Relaxed structures from a DFT study of P on Si's site at the single Shockley stacking fault (4,2) on (0001) in SiC (P63mc)

They can include metastable forms and reference structures, such as a clean host or a free molecule. Learned potentials proposed many of the starting structures, and made any amorphous part.

A guest at one site (C144PSi143, charge +1), relaxed in r2SCAN:
288
Lattice="9.2357 -5.3322 0 0 10.6644 0 -1.5393 -0.8887 30.214" pbc="T T T"
Si 4.619 -2.667 0.002
Si 7.697 -2.667 0.002
Si 0.001 -0.001 0.002
Si 3.079 -0.001 0.002
Si 6.158 -0.001 0.002
Si 1.54 2.665 0.002
Si 4.618 2.665 0.002
Si 7.697 2.665 0.002
Si 0.001 5.332 0.002
Si 3.079 5.332 0.002
Si 6.158 5.331 0.002
Si 1.54 7.998 0.002
C 4.619 -2.667 1.893
C 7.697 -2.667 1.893
C 0.001 -0.001 1.893
C 3.079 -0.001 1.893
C 6.158 -0.001 1.893
C 1.54 2.665 1.893
C 4.618 2.665 1.893
C 7.697 2.665 1.893
C 0.001 5.332 1.893
C 3.079 5.332 1.893
C 6.158 5.331 1.893
C 1.54 7.998 1.893
Si 6.158 -3.556 2.52
Si 1.54 -0.889 2.52
Si 4.619 -0.889 2.52
Si 7.697 -0.889 2.52
Si 0.001 1.777 2.52
Si 3.079 1.777 2.52
Si 6.158 1.777 2.52
Si 1.54 4.443 2.52
Si 4.618 4.443 2.52
Si 7.697 4.443 2.52
Si 0.001 7.109 2.52
Si 3.079 7.109 2.52
C 6.158 -3.555 4.407
C 1.54 -0.889 4.407
C 4.618 -0.889 4.407
C 7.697 -0.889 4.407
C 0.001 1.777 4.407
C 3.079 1.777 4.407
C 6.158 1.777 4.407
C 1.54 4.443 4.407
C 4.618 4.443 4.407
C 7.697 4.443 4.407
C 0.001 7.109 4.407
C 3.079 7.109 4.407
Si 7.697 -4.444 5.034
Si 3.079 -1.778 5.034
Si 6.158 -1.778 5.034
Si 1.54 0.888 5.034
Si 4.618 0.888 5.034
Si 7.697 0.888 5.034
Si 0.001 3.554 5.034
Si 3.079 3.554 5.034
Si 6.158 3.554 5.034
Si 1.54 6.22 5.034
Si 4.618 6.22 5.034
Si 0.001 8.886 5.034
C 7.697 -4.444 6.923
C 3.079 -1.778 6.923
C 6.158 -1.778 6.923
C 1.54 0.888 6.923
C 4.618 0.888 6.923
C 7.697 0.888 6.923
C 0.001 3.554 6.923
C 3.079 3.554 6.923
C 6.158 3.554 6.923
C 1.54 6.22 6.923
C 4.618 6.22 6.923
C 0.001 8.886 6.923
Si 4.619 -2.667 7.552
Si 7.697 -2.667 7.552
Si 0.001 -0.001 7.552
Si 3.079 -0.001 7.552
Si 6.158 -0.001 7.552
Si 1.54 2.666 7.552
Si 4.618 2.666 7.552
Si 7.697 2.665 7.552
Si 0.001 5.332 7.552
Si 3.079 5.332 7.552
Si 6.158 5.332 7.552
Si 1.54 7.998 7.552
C 4.619 -2.667 9.449
C 7.697 -2.666 9.449
C 0.001 0 9.448
C 3.079 0 9.449
C 6.158 0 9.449
C 1.54 2.666 9.449
C 4.618 2.666 9.449
C 7.697 2.666 9.449
C 0.001 5.332 9.449
C 3.079 5.332 9.449
C 6.157 5.332 9.449
C 1.54 7.998 9.449
Si 7.697 -4.444 10.069
Si 3.079 -1.778 10.069
Si 6.158 -1.778 10.069
Si 1.54 0.888 10.069
Si 4.618 0.888 10.069
Si 7.697 0.888 10.069
Si 0.001 3.555 10.069
Si 3.079 3.554 10.069
Si 6.157 3.554 10.069
Si 1.54 6.22 10.069
Si 4.618 6.22 10.069
Si 0.001 8.886 10.069
C 7.697 -4.444 11.962
C 3.079 -1.778 11.962
C 6.157 -1.778 11.963
C 1.54 0.888 11.962
C 4.619 0.888 11.963
C 7.697 0.888 11.963
C 0 3.555 11.962
C 3.079 3.555 11.963
C 6.157 3.554 11.962
C 1.54 6.22 11.963
C 4.618 6.221 11.963
C 0 8.886 11.962
Si 6.157 -3.555 12.584
Si 1.54 -0.889 12.581
Si 4.618 -0.889 12.584
Si 7.697 -0.889 12.584
Si 0 1.778 12.581
Si 3.079 1.777 12.583
Si 6.158 1.777 12.584
Si 1.54 4.443 12.584
Si 4.619 4.443 12.584
Si 7.696 4.443 12.581
Si 0 7.109 12.584
Si 3.078 7.109 12.584
C 6.157 -3.555 14.48
C 1.54 -0.889 14.478
C 4.617 -0.888 14.481
C 7.697 -0.89 14.481
C 0 1.778 14.478
C 3.079 1.777 14.48
C 6.158 1.777 14.481
C 1.54 4.442 14.481
C 4.619 4.444 14.481
C 7.696 4.443 14.478
C 0 7.109 14.48
C 3.078 7.11 14.481
Si 4.618 -2.666 15.099
Si 7.697 -2.668 15.098
Si 0 0 15.087
Si 3.078 0 15.098
Si 6.157 0 15.1
Si 1.54 2.665 15.098
Si 4.619 2.666 15.099
Si 7.698 2.666 15.098
Si 0 5.331 15.099
Si 3.079 5.332 15.1
Si 6.158 5.333 15.098
Si 1.538 7.998 15.098
C 4.618 -2.667 16.994
C 7.698 -2.67 16.999
C 0 0 16.984
C 3.075 0 16.999
C 6.157 0 16.996
C 1.538 2.662 16.999
C 4.618 2.666 16.994
C 7.699 2.669 16.999
C 0 5.332 16.994
C 3.079 5.332 16.996
C 6.161 5.333 16.999
C 1.537 8.001 16.999
Si 7.705 -4.449 17.606
Si 3.081 -1.779 17.62
Si 6.157 -1.779 17.619
Si 1.531 0.884 17.606
Si 4.617 0.889 17.619
Si 7.698 0.889 17.619
Si 0 3.557 17.62
Si 3.079 3.553 17.619
Si 6.155 3.553 17.62
Si 1.539 6.221 17.619
Si 4.619 6.221 17.619
Si 0 8.896 17.606
C 7.75 -4.475 19.538
C 3.083 -1.781 19.518
C 6.166 -1.788 19.516
C 1.486 0.857 19.538
C 4.605 0.886 19.516
C 7.701 0.9 19.516
C 3.07 3.544 19.516
C 0 3.56 19.518
C 6.153 3.551 19.518
C 1.535 6.232 19.516
C 4.631 6.218 19.516
C 0 8.948 19.538
Si 4.624 -2.67 20.146
P 0 -0.001 20.145
Si 6.157 -0.001 20.144
Si 4.612 2.662 20.147
Si 0 5.339 20.147
Si 3.079 5.332 20.144
Si 7.708 -2.654 20.153
Si 3.084 -0.016 20.153
Si 1.528 2.678 20.153
Si 7.68 2.669 20.153
Si 6.152 5.316 20.153
Si 1.556 8.001 20.153
C 4.619 -2.667 22.029
C 7.696 -2.666 22.029
C 0 -0.001 21.965
C 3.08 -0.001 22.029
C 6.157 -0.001 22.027
C 1.54 2.666 22.029
C 4.617 2.665 22.029
C 7.696 2.664 22.029
C 0 5.332 22.029
C 3.079 5.332 22.027
C 6.156 5.332 22.029
C 1.54 7.997 22.029
Si 6.155 -3.554 22.668
Si 1.554 -0.898 22.659
Si 4.622 -0.891 22.668
Si 7.696 -0.885 22.668
Si 0 1.794 22.659
Si 3.081 1.778 22.668
Si 6.154 1.774 22.668
Si 1.54 4.447 22.668
Si 4.614 4.441 22.668
Si 7.682 4.434 22.659
Si 0 7.106 22.668
Si 3.083 7.107 22.668
C 1.534 -0.886 24.542
C 0 1.769 24.542
C 7.703 4.446 24.542
C 6.157 -3.555 24.553
C 4.618 -0.889 24.553
C 7.697 -0.89 24.553
C 3.08 1.777 24.553
C 6.158 1.777 24.553
C 1.54 4.442 24.553
C 4.619 4.443 24.553
C 0 7.108 24.553
C 3.078 7.109 24.553
Si 4.618 -2.666 25.186
Si 7.696 -2.668 25.182
Si 0 -0.001 25.185
Si 3.079 0.001 25.182
Si 6.158 -0.001 25.186
Si 1.541 2.664 25.182
Si 4.619 2.666 25.186
Si 7.698 2.664 25.183
Si 0 5.33 25.186
Si 3.079 5.331 25.186
Si 6.158 5.333 25.183
Si 1.538 7.997 25.183
C 4.619 -2.667 27.066
C 7.698 -2.668 27.064
C 0.001 -0.001 27.064
C 3.078 -0.002 27.064
C 6.158 -0.001 27.067
C 1.538 2.664 27.064
C 4.618 2.665 27.066
C 7.697 2.667 27.064
C 0.001 5.332 27.066
C 3.079 5.331 27.067
C 6.159 5.331 27.064
C 1.54 7.999 27.064
Si 7.697 -4.444 27.698
Si 3.079 -1.778 27.698
Si 6.158 -1.778 27.698
Si 1.54 0.888 27.698
Si 4.618 0.887 27.698
Si 7.697 0.888 27.698
Si 0.001 3.554 27.698
Si 3.079 3.554 27.698
Si 6.157 3.554 27.698
Si 1.54 6.221 27.698
Si 4.619 6.22 27.698
Si 0.001 8.886 27.698
C 7.697 -4.444 29.58
C 3.079 -1.778 29.581
C 6.158 -1.778 29.58
C 1.54 0.888 29.58
C 4.618 0.888 29.58
C 7.697 0.889 29.58
C 0.001 3.554 29.58
C 3.079 3.554 29.58
C 6.158 3.554 29.581
C 1.54 6.221 29.58
C 4.619 6.22 29.58
C 0.001 8.887 29.58

A guest at one site (C144PSi143, charge +1), relaxed in r2SCAN:
288
Lattice="9.2357 -5.3322 0 0 10.6644 0 -1.5393 -0.8887 30.214" pbc="T T T"
Si 6.159 -0.001 -0.002
Si 3.078 5.335 -0.002
Si 9.233 5.331 -0.002
C 4.613 -2.654 1.894
C 7.709 -2.669 1.894
C -0.005 -0.003 1.896
C 6.162 -0.003 1.896
C 3.078 0.062 1.915
C 1.593 2.635 1.915
C 4.564 2.635 1.915
C 7.684 2.664 1.894
C 0.008 5.322 1.894
C 3.078 5.338 1.896
C 6.149 5.322 1.894
C 1.543 8.011 1.894
Si 6.157 -3.555 2.522
Si 1.523 -0.885 2.531
Si 4.634 -0.885 2.531
Si 7.703 -0.893 2.525
Si -0.005 1.761 2.531
P 3.079 1.778 2.523
Si 6.162 1.761 2.531
Si 7.69 4.44 2.525
Si 1.55 4.456 2.531
Si 4.607 4.456 2.531
Si 0 7.109 2.522
Si 3.078 7.117 2.525
C 3.079 1.777 4.344
C 6.157 -3.555 4.405
C 1.539 -0.89 4.408
C 4.618 -0.89 4.408
C 7.698 -0.89 4.408
C -0.001 1.777 4.408
C 6.159 1.777 4.408
C 1.539 4.444 4.408
C 4.619 4.444 4.408
C 7.696 4.443 4.408
C 0 7.109 4.405
C 3.079 7.111 4.408
Si 7.693 -4.446 5.041
Si 3.079 -1.78 5.042
Si 6.161 -1.78 5.041
Si 1.525 0.88 5.033
Si 4.634 0.88 5.033
Si 7.701 0.887 5.041
Si -0.002 3.556 5.042
Si 3.079 3.572 5.033
Si 6.16 3.556 5.042
Si 1.539 6.225 5.041
Si 4.619 6.225 5.041
Si -0.003 8.884 5.041
C 7.697 -4.443 6.921
C 3.079 -1.778 6.921
C 6.157 -1.778 6.921
C 1.547 0.892 6.909
C 4.612 0.892 6.909
C 7.697 0.889 6.921
C 3.079 3.546 6.909
C 0 3.555 6.921
C 6.158 3.555 6.921
C 1.539 6.22 6.921
C 4.619 6.22 6.921
C 0.002 8.887 6.92
Si 4.618 -2.667 7.56
Si 7.697 -2.666 7.56
Si 0.001 0 7.555
Si 3.079 -0.002 7.556
Si 6.157 0 7.555
Si 1.539 2.666 7.556
Si 4.62 2.666 7.556
Si 7.698 2.666 7.56
Si 0 5.332 7.56
Si 3.079 5.331 7.555
Si 6.158 5.332 7.56
Si 1.54 7.997 7.56
C 4.618 -2.667 9.446
C 7.697 -2.666 9.446
C 0.003 0.001 9.442
C 3.079 0 9.443
C 6.155 0.001 9.442
C 1.54 2.665 9.443
C 4.618 2.665 9.443
C 7.697 2.666 9.446
C 0 5.332 9.446
C 3.079 5.329 9.442
C 6.159 5.332 9.446
C 1.54 7.997 9.446
Si 7.698 -4.444 10.076
Si 3.079 -1.778 10.076
Si 6.157 -1.777 10.076
Si 1.541 0.889 10.076
Si 4.618 0.889 10.076
Si 7.696 0.889 10.076
Si 0 3.554 10.076
Si 3.079 3.553 10.076
Si 6.158 3.554 10.076
Si 1.54 6.219 10.076
Si 4.619 6.219 10.076
Si 0.002 8.887 10.076
C 7.697 -4.444 11.959
C 3.079 -1.778 11.959
C 6.157 -1.777 11.959
C 1.54 0.888 11.959
C 4.618 0.888 11.959
C 7.696 0.888 11.959
C 0.001 3.554 11.959
C 3.079 3.554 11.959
C 6.157 3.554 11.959
C 1.54 6.22 11.959
C 4.618 6.22 11.959
C 0.001 8.887 11.959
Si 6.158 -3.555 12.589
Si 1.54 -0.889 12.59
Si 4.618 -0.889 12.59
Si 7.697 -0.889 12.59
Si 0.001 1.777 12.59
Si 3.079 1.777 12.59
Si 6.157 1.777 12.59
Si 1.54 4.443 12.59
Si 4.618 4.443 12.59
Si 7.697 4.443 12.59
Si 0 7.109 12.589
Si 3.079 7.109 12.59
C 6.157 -3.555 14.475
C 1.539 -0.889 14.476
C 4.618 -0.889 14.476
C 7.697 -0.889 14.475
C 0 1.777 14.476
C 3.079 1.777 14.476
C 6.157 1.777 14.476
C 1.54 4.443 14.476
C 4.618 4.443 14.476
C 7.696 4.443 14.475
C 0 7.109 14.475
C 3.079 7.109 14.475
Si 4.618 -2.667 15.104
Si 7.696 -2.667 15.104
Si 0 -0.001 15.104
Si 3.079 -0.001 15.104
Si 6.157 -0.001 15.104
Si 1.539 2.666 15.104
Si 4.618 2.666 15.104
Si 7.697 2.666 15.104
Si 0 5.332 15.104
Si 3.079 5.332 15.104
Si 6.157 5.332 15.104
Si 1.539 7.998 15.104
C 4.618 -2.666 16.991
C 7.696 -2.666 16.991
C 0 0 16.991
C 3.078 0 16.991
C 6.157 0 16.991
C 1.539 2.666 16.991
C 4.618 2.666 16.991
C 7.696 2.666 16.991
C 0 5.332 16.991
C 3.078 5.332 16.991
C 6.157 5.332 16.991
C 1.539 7.998 16.991
Si 7.696 -4.444 17.622
Si 3.078 -1.778 17.622
Si 6.157 -1.778 17.622
Si 1.539 0.888 17.622
Si 4.618 0.888 17.622
Si 7.696 0.888 17.622
Si 0 3.555 17.622
Si 3.078 3.554 17.622
Si 6.157 3.554 17.622
Si 1.539 6.221 17.622
Si 4.618 6.221 17.622
Si 0 8.887 17.622
C 7.696 -4.444 19.517
C 3.078 -1.778 19.517
C 6.157 -1.778 19.517
C 1.539 0.889 19.517
C 4.617 0.889 19.517
C 7.696 0.889 19.517
C 0 3.555 19.517
C 3.078 3.555 19.517
C 6.157 3.555 19.517
C 1.539 6.221 19.517
C 4.617 6.221 19.517
C 0 8.887 19.517
Si 4.617 -2.666 20.14
Si 7.696 -2.666 20.139
Si 0 0 20.139
Si 3.078 0 20.139
Si 6.157 0 20.14
Si 1.539 2.666 20.139
Si 4.618 2.666 20.14
Si 7.696 2.666 20.139
Si 0 5.332 20.14
Si 3.078 5.332 20.14
Si 6.157 5.332 20.139
Si 1.539 7.998 20.14
C 4.617 -2.666 22.031
C 7.696 -2.666 22.031
C -0.001 0 22.03
C 3.078 0 22.03
C 6.157 0 22.031
C 1.539 2.666 22.03
C 4.617 2.666 22.031
C 7.696 2.666 22.031
C -0.001 5.332 22.031
C 3.078 5.332 22.031
C 6.156 5.332 22.031
C 1.539 7.998 22.031
Si 6.156 -3.555 22.658
Si 1.539 -0.889 22.657
Si 4.617 -0.889 22.658
Si 7.696 -0.889 22.658
Si -0.001 1.777 22.657
Si 3.078 1.777 22.657
Si 6.157 1.777 22.658
Si 1.539 4.444 22.658
Si 4.617 4.444 22.658
Si 7.696 4.443 22.658
Si -0.001 7.109 22.658
Si 3.078 7.109 22.658
C 6.156 -3.555 24.557
C 1.539 -0.889 24.556
C 4.618 -0.889 24.557
C 7.695 -0.888 24.557
C -0.001 1.778 24.556
C 3.078 1.778 24.556
C 6.157 1.778 24.557
C 1.539 4.444 24.557
C 4.617 4.444 24.557
C 7.695 4.443 24.556
C -0.001 7.109 24.557
C 3.078 7.109 24.557
Si 4.617 -2.666 25.176
Si 7.696 -2.666 25.175
Si -0.001 0 25.173
Si 3.078 0 25.173
Si 6.156 0 25.176
Si 1.539 2.667 25.173
Si 4.617 2.666 25.175
Si 7.696 2.666 25.176
Si -0.001 5.332 25.176
Si 3.078 5.332 25.176
Si 6.157 5.333 25.176
Si 1.539 7.998 25.175
C 4.616 -2.666 27.072
C 7.696 -2.666 27.071
C -0.001 0 27.069
C 3.078 0 27.069
C 6.156 0.001 27.072
C 1.539 2.667 27.069
C 4.617 2.666 27.071
C 7.697 2.667 27.072
C -0.001 5.331 27.072
C 3.078 5.331 27.072
C 6.157 5.333 27.072
C 1.539 7.998 27.071
Si 7.697 -4.443 27.69
Si 3.077 -1.777 27.69
Si 6.156 -1.777 27.691
Si 1.539 0.889 27.678
Si 4.616 0.889 27.69
Si 7.696 0.889 27.692
Si -0.001 3.554 27.69
Si 3.078 3.554 27.69
Si 6.157 3.555 27.691
Si 1.539 6.22 27.691
Si 4.617 6.221 27.692
Si 0.001 8.888 27.69
C 7.7 -4.443 29.591
C 3.075 -1.774 29.591
C 6.157 -1.777 29.585
C 1.539 0.889 29.575
C 4.614 0.889 29.591
C 7.696 0.889 29.588
C 0.001 3.551 29.591
C 3.077 3.551 29.591
C 6.157 3.555 29.585
C 1.539 6.221 29.585
C 4.617 6.221 29.588
C 0.002 8.89 29.591
Si 3.077 -3.554 30.211
Si 6.158 -3.554 30.211
Si 1.539 -0.879 30.197
Si 0.008 1.773 30.197
Si 3.07 1.773 30.197
Si 6.156 1.778 30.211
Si -1.54 4.442 30.211
Si 4.617 4.442 30.211
Si 0.001 7.11 30.211

A guest at one site (C144PSi143, charge +1), relaxed in r2SCAN:
288
Lattice="9.2357 -5.3322 0 0 10.6644 0 -1.5393 -0.8887 30.214" pbc="T T T"
Si 4.611 -2.662 0.006
Si 7.68 -2.67 0.013
P 0 0.001 -0.001
Si 3.084 0.018 0.013
Si 6.158 0.001 0.005
Si 1.557 2.662 0.013
Si 4.625 2.671 0.006
Si 7.709 2.654 0.013
Si 0 5.325 0.006
Si 3.079 5.333 0.005
Si 6.153 5.35 0.013
Si 1.527 7.986 0.013
C 0 0.001 1.83
C 4.618 -2.665 1.895
C 7.694 -2.665 1.895
C 3.08 0.003 1.895
C 6.158 0.001 1.894
C 1.542 2.667 1.895
C 4.619 2.667 1.895
C 7.698 2.664 1.895
C 0 5.332 1.895
C 3.079 5.333 1.894
C 6.156 5.335 1.895
C 1.538 7.997 1.895
Si 6.154 -3.552 2.531
Si 1.554 -0.896 2.517
Si 4.622 -0.889 2.527
Si 7.696 -0.885 2.527
Si 0 1.795 2.517
Si 3.083 1.78 2.531
Si 6.155 1.776 2.527
Si 1.541 4.448 2.527
Si 4.615 4.443 2.527
Si 7.682 4.436 2.517
Si 0 7.106 2.531
Si 3.081 7.108 2.527
C 6.156 -3.553 4.408
C 1.533 -0.884 4.394
C 4.618 -0.887 4.407
C 7.696 -0.889 4.407
C 0 1.77 4.394
C 3.08 1.779 4.408
C 6.159 1.778 4.407
C 1.54 4.443 4.407
C 4.619 4.445 4.407
C 7.704 4.448 4.394
C 0 7.109 4.408
C 3.078 7.11 4.407
Si 7.695 -4.442 5.037
Si 3.078 -1.776 5.036
Si 6.157 -1.776 5.041
Si 1.541 0.89 5.037
Si 4.619 0.89 5.041
Si 7.697 0.888 5.041
Si 0 3.555 5.036
Si 3.08 3.556 5.041
Si 6.158 3.556 5.036
Si 1.54 6.221 5.041
Si 4.617 6.222 5.041
Si 0 8.886 5.037
C 7.697 -4.443 6.917
C 3.076 -1.775 6.917
C 6.157 -1.776 6.921
C 1.539 0.889 6.917
C 4.619 0.89 6.921
C 7.697 0.889 6.921
C 0 3.553 6.917
C 3.079 3.556 6.921
C 6.16 3.557 6.917
C 1.54 6.221 6.921
C 4.618 6.222 6.921
C 0 8.889 6.917
Si 4.617 -2.665 7.557
Si 7.696 -2.666 7.557
Si 0 0.001 7.556
Si 3.079 0.001 7.557
Si 6.157 0.001 7.559
Si 1.54 2.666 7.557
Si 4.619 2.668 7.557
Si 7.697 2.667 7.557
Si 0 5.332 7.557
Si 3.079 5.333 7.559
Si 6.158 5.334 7.557
Si 1.539 7.999 7.557
C 4.617 -2.665 9.445
C 7.697 -2.666 9.445
C 0 0.001 9.445
C 3.079 0.001 9.445
C 6.157 0.001 9.447
C 1.54 2.666 9.445
C 4.619 2.667 9.445
C 7.697 2.667 9.445
C 0 5.332 9.445
C 3.079 5.333 9.447
C 6.158 5.333 9.445
C 1.539 7.999 9.445
Si 7.697 -4.443 10.075
Si 3.078 -1.776 10.075
Si 6.157 -1.777 10.075
Si 1.539 0.889 10.075
Si 4.618 0.89 10.075
Si 7.697 0.889 10.075
Si 0 3.555 10.075
Si 3.079 3.555 10.075
Si 6.158 3.556 10.075
Si 1.539 6.221 10.075
Si 4.618 6.222 10.075
Si 0 8.888 10.075
C 7.697 -4.443 11.96
C 3.079 -1.777 11.96
C 6.157 -1.777 11.96
C 1.54 0.889 11.96
C 4.618 0.889 11.96
C 7.697 0.889 11.96
C 0 3.555 11.96
C 3.079 3.555 11.96
C 6.158 3.555 11.96
C 1.539 6.222 11.96
C 4.618 6.222 11.96
C 0 8.888 11.96
Si 6.157 -3.554 12.589
Si 1.54 -0.888 12.589
Si 4.618 -0.888 12.589
Si 7.697 -0.888 12.589
Si 0 1.778 12.589
Si 3.079 1.778 12.589
Si 6.157 1.778 12.589
Si 1.54 4.444 12.589
Si 4.618 4.444 12.589
Si 7.697 4.444 12.589
Si 0 7.11 12.589
Si 3.079 7.11 12.589
C 6.158 -3.554 14.477
C 1.54 -0.888 14.477
C 4.618 -0.888 14.476
C 7.697 -0.888 14.476
C 0 1.778 14.477
C 3.079 1.778 14.477
C 6.157 1.778 14.476
C 1.54 4.444 14.476
C 4.618 4.444 14.476
C 7.697 4.444 14.477
C 0 7.11 14.477
C 3.079 7.11 14.476
Si 4.618 -2.666 15.103
Si 7.697 -2.666 15.103
Si 0 0 15.103
Si 3.079 0 15.103
Si 6.157 0 15.103
Si 1.54 2.667 15.103
Si 4.618 2.667 15.103
Si 7.697 2.667 15.103
Si 0 5.333 15.103
Si 3.079 5.333 15.103
Si 6.157 5.333 15.103
Si 1.54 7.999 15.103
C 4.618 -2.666 16.992
C 7.697 -2.666 16.992
C 0 0 16.992
C 3.079 0 16.992
C 6.158 0 16.992
C 1.54 2.666 16.992
C 4.618 2.666 16.992
C 7.697 2.666 16.992
C 0 5.332 16.992
C 3.079 5.333 16.992
C 6.158 5.333 16.992
C 1.54 7.999 16.992
Si 7.697 -4.443 17.621
Si 3.079 -1.777 17.621
Si 6.157 -1.777 17.621
Si 1.54 0.889 17.621
Si 4.618 0.889 17.621
Si 7.697 0.889 17.621
Si 0.001 3.555 17.621
Si 3.079 3.555 17.621
Si 6.158 3.555 17.621
Si 1.54 6.221 17.621
Si 4.618 6.221 17.621
Si 0 8.887 17.621
C 7.697 -4.443 19.518
C 3.079 -1.777 19.518
C 6.157 -1.777 19.518
C 1.54 0.889 19.518
C 4.618 0.889 19.518
C 7.697 0.889 19.518
C 0.001 3.555 19.518
C 3.079 3.555 19.518
C 6.158 3.555 19.518
C 1.54 6.221 19.518
C 4.618 6.221 19.518
C 0 8.887 19.518
Si 4.618 -2.666 20.138
Si 7.697 -2.666 20.138
Si 0.001 0 20.138
Si 3.079 0 20.138
Si 6.158 0 20.138
Si 1.54 2.666 20.138
Si 4.618 2.666 20.138
Si 7.697 2.666 20.138
Si 0 5.332 20.138
Si 3.079 5.333 20.138
Si 6.157 5.332 20.138
Si 1.54 7.999 20.138
C 4.618 -2.666 22.031
C 7.697 -2.666 22.031
C 0.001 0 22.031
C 3.079 0.001 22.031
C 6.158 0 22.031
C 1.54 2.666 22.031
C 4.619 2.666 22.031
C 7.697 2.666 22.031
C 0 5.332 22.031
C 3.079 5.333 22.031
C 6.157 5.333 22.031
C 1.539 7.999 22.031
Si 6.157 -3.554 22.656
Si 1.54 -0.888 22.656
Si 4.618 -0.889 22.657
Si 7.697 -0.89 22.658
Si 0.001 1.778 22.656
Si 3.08 1.778 22.658
Si 6.157 1.777 22.656
Si 1.54 4.444 22.657
Si 4.618 4.444 22.656
Si 7.697 4.444 22.655
Si 0.001 7.109 22.656
Si 3.078 7.11 22.658
C 6.157 -3.554 24.557
C 1.541 -0.888 24.557
C 4.618 -0.889 24.556
C 7.697 -0.891 24.56
C 0.001 1.778 24.557
C 3.082 1.779 24.56
C 6.158 1.777 24.557
C 1.54 4.444 24.556
C 4.618 4.444 24.557
C 7.697 4.444 24.556
C 0 7.109 24.557
C 3.077 7.111 24.56
Si 4.617 -2.665 25.175
Si 7.697 -2.669 25.176
Si 0.002 0.001 25.168
Si 3.081 0.001 25.175
Si 6.157 -0.002 25.175
Si 1.541 2.667 25.175
Si 4.621 2.668 25.176
Si 7.697 2.665 25.168
Si 0.001 5.33 25.175
Si 3.077 5.333 25.175
Si 6.156 5.333 25.168
Si 1.537 8 25.176
C 4.615 -2.665 27.07
C 7.697 -2.674 27.08
C 0.002 0.001 27.067
C 3.081 0.003 27.07
C 6.158 -0.003 27.07
C 1.543 2.667 27.07
C 4.625 2.671 27.08
C 7.697 2.664 27.067
C 0 5.329 27.07
C 3.077 5.335 27.07
C 6.156 5.334 27.067
C 1.533 8.003 27.08
Si 7.697 -4.455 27.676
Si 3.077 -1.773 27.692
Si 6.155 -1.78 27.692
Si 1.545 0.892 27.689
Si 4.622 0.889 27.692
Si 7.697 0.883 27.689
Si 0.003 3.552 27.692
Si 3.081 3.559 27.692
Si 6.167 3.561 27.676
Si 1.536 6.221 27.692
Si 4.613 6.224 27.689
Si -0.009 8.893 27.676
C 7.697 -4.503 29.602
C 3.066 -1.773 29.583
C 6.161 -1.789 29.583
C 1.545 0.892 29.582
C 4.627 0.898 29.583
C 7.697 0.884 29.582
C -0.003 3.543 29.583
C 3.092 3.559 29.583
C 6.21 3.585 29.602
C 1.531 6.231 29.583
C 4.613 6.224 29.582
C -0.052 8.918 29.602
